Relaxed structures from a DFT study of amorphous Ta54C36N10; melt-quenched

They can include metastable forms, forms that only their symmetry keeps from distorting, and reference structures, such as a clean host or a free molecule. Many lattices were held, and may come from another functional. Learned potentials proposed many of the starting structures, and made any amorphous part.

A cell of the glass (50 C, 14 N and 76 Ta atoms), relaxed in PBEsol with its volume free:
140
Lattice="12.0093 0 0 0 12.0093 0 0 0 12.0093" pbc="T T T"
C 7.23 0.799 0.208
C 11.768 1.012 0.156
Ta 4.703 9.12 0.206
C 11.272 5.13 0.424
C 3.128 10.793 0.415
Ta 1.044 11.146 0.397
Ta 7.477 10.7 0.472
Ta 10.065 9.346 0.582
Ta 1.52 1.971 1.143
C 2.388 6.046 1.201
C 9.407 11.431 1.184
Ta 4.942 11.931 1.192
C 0.419 9.162 1.283
C 3.806 1.79 1.555
Ta 10.009 3.54 1.634
Ta 4.635 6.668 1.598
Ta 10.13 6.617 1.741
Ta 3.461 4.1 1.834
N 3.404 8.369 1.762
N 5.912 10.047 1.762
C 7.795 3.184 1.946
Ta 7.352 5.281 1.867
Ta 0.633 4.947 1.984
Ta 11.078 0.348 2.102
Ta 8.156 1.061 2.135
Ta 7.219 8.44 2.351
Ta 2.456 10.098 2.367
C 1.283 0.26 2.59
C 9.508 8.516 2.601
Ta 5.815 2.85 2.816
C 1.716 3.231 2.799
N 11.969 6.768 2.853
C 6.145 0.825 2.951
C 10.056 1.892 3.041
Ta 2.068 7.224 3.036
C 9.186 5.286 3.069
C 6.233 6.809 3.245
Ta 9.053 10.519 3.159
N 3.887 11.311 3.187
Ta 11.573 8.792 3.348
Ta 3.11 1.327 3.571
Ta 5.934 10.931 3.694
Ta 0.028 2.507 3.8
C 4.016 3.446 3.821
N 10.902 11.005 3.827
Ta 8.73 3.297 3.995
Ta 4.902 5.436 4.114
C 1.556 9.332 4.123
C 7.444 9.515 4.207
Ta 10.986 5.475 4.376
Ta 2.227 4.418 4.506
N 2.973 6.358 4.561
Ta 0.695 11.592 4.644
C 6.646 3.738 4.672
Ta 7.732 5.928 4.794
Ta 9.04 8.201 4.817
Ta 9.823 0.628 4.949
Ta 6.959 1.33 4.919
Ta 5.885 8.214 5.047
Ta 3.336 10.2 5.052
C 0.395 3.923 5.363
C 11.03 7.835 5.426
C 2.639 0.12 5.646
C 11.738 1.29 5.641
C 9.412 4.555 5.571
N 5.373 10.498 5.679
Ta 4.777 3.123 5.756
Ta 0.931 8.757 6.039
Ta 7.619 10.631 6.098
Ta 1.694 1.956 6.334
Ta 3.388 7.283 6.381
Ta 10.746 3.153 6.451
Ta 4.564 0.472 6.574
Ta 7.697 3.785 6.625
N 3.246 5.122 6.828
C 0.081 10.489 6.837
C 9.387 11.552 6.837
C 6.352 1.904 6.868
Ta 0.979 5.17 6.949
Ta 5.452 5.649 7.014
C 2.829 9.263 7.048
C 7.636 5.891 7.076
Ta 9.795 6.07 7.066
Ta 10.341 9.191 7.094
N 1.389 7.113 7.214
C 5.355 7.747 7.188
N 3.776 2.34 7.344
Ta 11.279 0.281 7.545
Ta 7.43 7.987 7.524
Ta 4.907 9.815 7.557
Ta 2.009 11.141 7.589
Ta 8.24 1.385 7.721
C 11.19 4.531 8.037
C 7.023 10.241 8.078
C 1.196 1.163 8.203
C 10.758 7.422 8.259
C 4.146 11.618 8.477
Ta 5.603 3.09 8.591
N 7.682 3.309 8.745
Ta 0.728 3.193 8.906
Ta 3.066 5.273 8.905
Ta 2.007 8.219 8.942
Ta 8.967 10.931 8.888
Ta 3.161 1.423 9.004
C 11.641 8.151 9.045
C 5.255 5.243 9.125
Ta 9.708 3.502 9.215
Ta 7.445 5.444 9.226
Ta 5.025 7.435 9.54
Ta 11.725 5.93 9.557
C 7.264 7.581 9.619
N 10.805 11.835 9.628
N 8.218 0.723 9.651
C 2.711 3.415 9.911
Ta 9.396 8.09 9.906
Ta 6.741 9.633 9.998
Ta 11.83 9.97 9.98
Ta 0.6 0.655 10.205
C 1.783 6.506 10.256
Ta 3.339 10.798 10.331
Ta 6.186 0.72 10.414
N 3.415 8.703 10.469
C 5.754 2.798 10.737
C 1.834 2.575 10.819
C 8.754 9.973 10.862
Ta 5.285 4.896 11.243
C 5.509 10.9 11.242
Ta 9.685 0.588 11.319
Ta 9.476 5.283 11.319
C 9.545 2.928 11.413
Ta 11.647 3.186 11.419
Ta 1.95 4.807 11.462
Ta 3.915 2.339 11.575
C 7.342 5.125 11.576
C 5.015 6.995 11.617
Ta 7.242 7.241 11.759
C 9.543 7.395 11.847
Ta 7.535 2.949 11.903
Ta 2.029 7.878 11.945
C 0.189 9.146 11.873

A cell of the glass (50 C, 14 N and 76 Ta atoms), relaxed in PBEsol with its volume free:
140
Lattice="12.0684 0 0 0 12.0684 0 0 0 12.0684" pbc="T T T"
Ta 4.368 4.257 0
C 11.693 8.905 0.172
Ta 4.53 8.975 0.3
Ta 1.303 5.388 0.359
Ta 8.536 10.887 0.513
Ta 2.184 2.521 0.618
Ta 2.511 11.57 0.592
Ta 5.702 11.855 0.592
C 10.713 2.646 0.717
N 6.47 9.873 0.734
Ta 7.639 8.133 0.943
Ta 1.789 8.249 0.919
Ta 10.56 7.24 1.057
Ta 8.998 1.575 1.25
N 11.454 5.269 1.169
C 10.467 11.571 1.231
C 3.83 1.016 1.252
Ta 7.002 5.118 1.42
Ta 11.942 0.918 1.545
Ta 4.335 6.542 1.541
C 7.459 3.044 1.556
C 2.195 6.345 1.993
C 4.903 4.477 2.056
Ta 11.994 9.994 2.088
Ta 5.4 2.3 2.196
C 8.688 6.749 2.193
C 3.676 8.554 2.204
C 8.502 9.724 2.357
C 6.136 0.157 2.513
C 1.321 11.614 2.509
Ta 11.294 3.633 2.652
Ta 2.725 4.398 2.883
Ta 0.233 6.455 2.929
Ta 6.506 10.185 2.973
Ta 2.609 1.177 3.141
Ta 9.56 11.376 3.139
Ta 2.812 10.268 3.243
C 8.849 1.338 3.281
Ta 8.045 3.303 3.54
C 11.855 1.764 3.562
Ta 6.959 7.125 3.586
Ta 9.706 8.518 3.664
N 0.744 4.565 3.795
Ta 2.738 7.444 3.753
Ta 9.545 5.758 3.915
Ta 5.506 4.724 4.037
C 11.067 10.135 4.032
Ta 7.093 0.694 4.247
C 6.045 2.605 4.291
C 5.71 8.641 4.305
N 2.898 2.833 4.421
C 10.09 3.777 4.397
Ta 0.21 11.946 4.433
C 3.681 11.871 4.407
C 3.638 5.678 4.523
C 11.156 7.064 4.587
Ta 10.005 1.694 5.035
N 8.481 7.282 5.028
N 6.806 10.822 5.025
Ta 0.878 2.877 5.078
Ta 0.472 8.804 5.059
C 2.712 9.225 5.083
Ta 4.361 1.563 5.438
Ta 4.764 10.228 5.465
Ta 0.433 5.708 5.625
Ta 4.836 7.234 5.635
C 1.408 1.03 5.9
Ta 7.457 8.975 5.878
C 8.232 1.094 6.127
Ta 10.209 10.539 6.051
Ta 2.304 11.221 6.211
Ta 6.794 2.88 6.318
Ta 3.52 4.447 6.267
Ta 7.272 5.809 6.266
C 0.234 10.673 6.418
Ta 9.685 4.247 6.479
Ta 10.108 7.19 6.458
C 0.746 7.577 6.764
C 10.734 2.415 6.928
C 1.539 4.077 6.875
Ta 6.729 11.864 6.854
C 3.396 6.354 7.111
Ta 2.82 8.392 7.067
C 6.344 7.532 7.172
C 9.219 8.945 7.3
Ta 11.758 0.634 7.381
C 5.573 1.566 7.386
C 11.33 5.609 7.37
Ta 2.284 2.083 7.526
C 6.04 4.504 7.49
C 8.783 5.87 7.721
C 3.608 10.302 7.683
N 10.035 11.756 7.854
Ta 8.953 1.591 7.965
Ta 1.499 6.114 8.135
Ta 0.505 9.304 8.126
Ta 5.435 9.262 8.131
Ta 11.886 3.639 8.194
Ta 4.39 0.134 8.423
Ta 5.073 6.174 8.378
Ta 8.478 10.583 8.408
C 9.725 8.441 8.599
Ta 7.794 7.511 8.742
Ta 5.261 3.138 8.918
C 6.237 11.029 8.938
C 0.644 1.893 8.984
Ta 7.791 4.447 9.062
C 11.036 8.267 9.093
Ta 10.343 5.933 9.2
C 1.949 7.951 9.22
C 3.425 1.991 9.283
N 7.577 2.436 9.501
N 0.911 10.764 9.543
Ta 2.916 9.733 9.921
Ta 1.833 0.485 9.95
Ta 2.501 3.823 10.006
N 10.726 3.984 10
Ta 7.119 0.492 10.064
C 4.355 5.057 10.061
C 4.847 8.265 10.088
C 8.521 10.787 10.471
Ta 0.294 7.643 10.615
Ta 6.61 9.639 10.632
C 3.763 11.721 10.565
Ta 3.218 6.887 10.689
C 9.9 10.866 10.684
Ta 9.62 8.636 10.82
Ta 11.747 2.326 10.872
C 7.682 7.742 10.892
Ta 6.235 6.177 10.995
Ta 4.311 1.654 11.185
N 10.481 6.561 11.159
N 7.933 4.765 11.338
Ta 11.797 10.831 11.338
N 1.018 3.648 11.406
C 4.278 10.697 11.365
Ta 6.968 2.873 11.594
C 0.908 0.722 11.797
Ta 9.99 4.527 11.832
N 7.657 0.746 12.021

A cell of the glass (50 C, 14 N and 76 Ta atoms), relaxed in PBEsol with its volume free:
140
Lattice="11.9919 0 0 0 11.9919 0 0 0 11.9919" pbc="T T T"
C 1.478 8.535 0.003
C 3.975 3.352 0.06
N 10.001 4.481 0.121
Ta 7.957 8.738 0.146
Ta 6.562 0.393 0.231
N 0.122 2.119 0.243
Ta 3.644 8.224 0.172
Ta 8.199 3.2 0.504
Ta 3.462 11.59 0.849
Ta 2.126 2.496 1.023
C 7.908 10.828 1.02
N 1.769 4.557 1.13
C 7.387 5.122 1.145
Ta 1.232 6.651 1.067
Ta 11.235 10.874 1.059
C 1.335 11.452 1.235
Ta 6.009 6.722 1.278
Ta 4.945 2.177 1.523
Ta 5.844 9.872 1.568
Ta 3.82 4.804 1.702
Ta 10.812 8.021 1.685
C 3.699 9.493 1.825
C 7.014 1.993 1.917
Ta 8.798 0.7 2.043
Ta 1.622 9.482 2.041
N 9.54 2.692 2.091
Ta 10.267 4.759 2.138
C 7.23 8.315 2.142
C 5.166 0.008 2.155
Ta 11.399 1.923 2.167
C 11.773 6.246 2.609
Ta 8.575 6.838 2.756
Ta 8.608 9.832 2.889
C 10.868 11.815 2.938
C 1.272 2.377 2.998
Ta 6.616 4.383 3.039
C 5.036 6.013 3.036
Ta 3.41 7.423 3.084
Ta 1.084 4.669 3.241
Ta 1.139 0.12 3.407
C 4.86 3.298 3.438
N 8.728 4.954 3.618
C 9.919 8.259 3.717
Ta 4.048 10.494 3.653
Ta 6.061 1.14 3.846
Ta 3.156 2.146 3.887
Ta 6.126 7.762 3.934
Ta 11.431 9.817 3.999
C 8.283 0.834 4.128
Ta 9.069 2.939 4.128
C 1.799 10.286 4.173
C 7.202 9.672 4.437
Ta 3.644 4.939 4.45
C 1.849 6.378 4.535
C 4.263 8.522 4.693
Ta 11.551 7.018 4.797
Ta 10.347 0.416 4.974
Ta 0.346 2.527 5.004
C 5.607 11.369 4.972
N 7.386 3.438 5.122
Ta 2.116 8.476 5.263
C 1.861 0.98 5.384
Ta 7.875 5.561 5.522
Ta 8.53 8.346 5.452
Ta 7.697 11.44 5.533
C 4.732 1.678 5.786
C 10.233 2.457 5.802
C 0.03 9.017 5.904
Ta 5.576 3.518 5.978
C 6.574 7.384 5.966
Ta 5.631 9.529 5.998
Ta 3.65 11.908 5.971
Ta 0.96 11.058 6.27
Ta 10.854 4.489 6.39
C 3.783 4.605 6.532
Ta 4.562 6.734 6.518
Ta 2.762 2.615 6.627
Ta 1.747 5.499 6.666
C 11.778 6.37 7.025
Ta 10.289 9.885 6.965
C 11.07 11.83 7.006
Ta 8.363 2.781 7.063
C 0.723 3.384 7.073
C 2.592 7.534 7.166
N 7.304 0.44 7.283
C 8.872 4.83 7.357
Ta 9.801 6.751 7.615
C 8.691 8.697 7.581
Ta 11.179 1.776 7.654
Ta 0.616 8.297 7.84
Ta 3.43 9.491 7.883
Ta 5.304 1.311 7.969
C 6.33 3.196 8.03
Ta 6.889 7.817 8.014
C 4.267 11.451 7.952
N 5.828 9.553 8.208
N 1.455 10.321 8.314
Ta 7.564 10.743 8.329
C 5.136 6.404 8.509
Ta 4.298 4.231 8.577
Ta 2.368 0.281 8.699
C 3.451 2.192 8.666
Ta 7.003 5.064 8.651
C 9.417 2.095 8.797
C 2.292 5.001 8.953
N 9.53 10.615 9.027
Ta 0.207 5.58 9.139
Ta 11.561 11.095 9.125
Ta 1.479 2.98 9.18
Ta 2.994 7.002 9.154
C 0.411 1.122 9.337
Ta 9.685 4.335 9.339
Ta 9.371 8.561 9.656
Ta 7.538 2.221 9.806
C 10.217 6.501 9.776
N 11.575 3.728 9.921
Ta 4.878 10.786 9.891
C 3.903 8.778 9.981
C 5.926 0.812 10.094
C 7.634 7.526 10.147
C 6.897 11.636 10.16
Ta 1.975 9.735 10.35
C 7.808 4.222 10.477
Ta 5.596 7.169 10.466
Ta 10.624 1.805 10.553
Ta 4.027 1.714 10.71
N 3.042 11.692 10.686
Ta 11.787 7.862 10.845
Ta 9.033 11.219 11.008
Ta 2.781 4.897 11.105
C 0.881 6.034 11.098
C 11.045 11.768 11.147
Ta 1.084 0.456 11.314
Ta 5.819 4.428 11.463
Ta 8.588 5.967 11.491
N 8.64 1.321 11.582
C 10.169 9.158 11.804
Ta 0.024 4.176 11.901
C 4.401 6.087 11.952
N 5.795 8.574 11.977
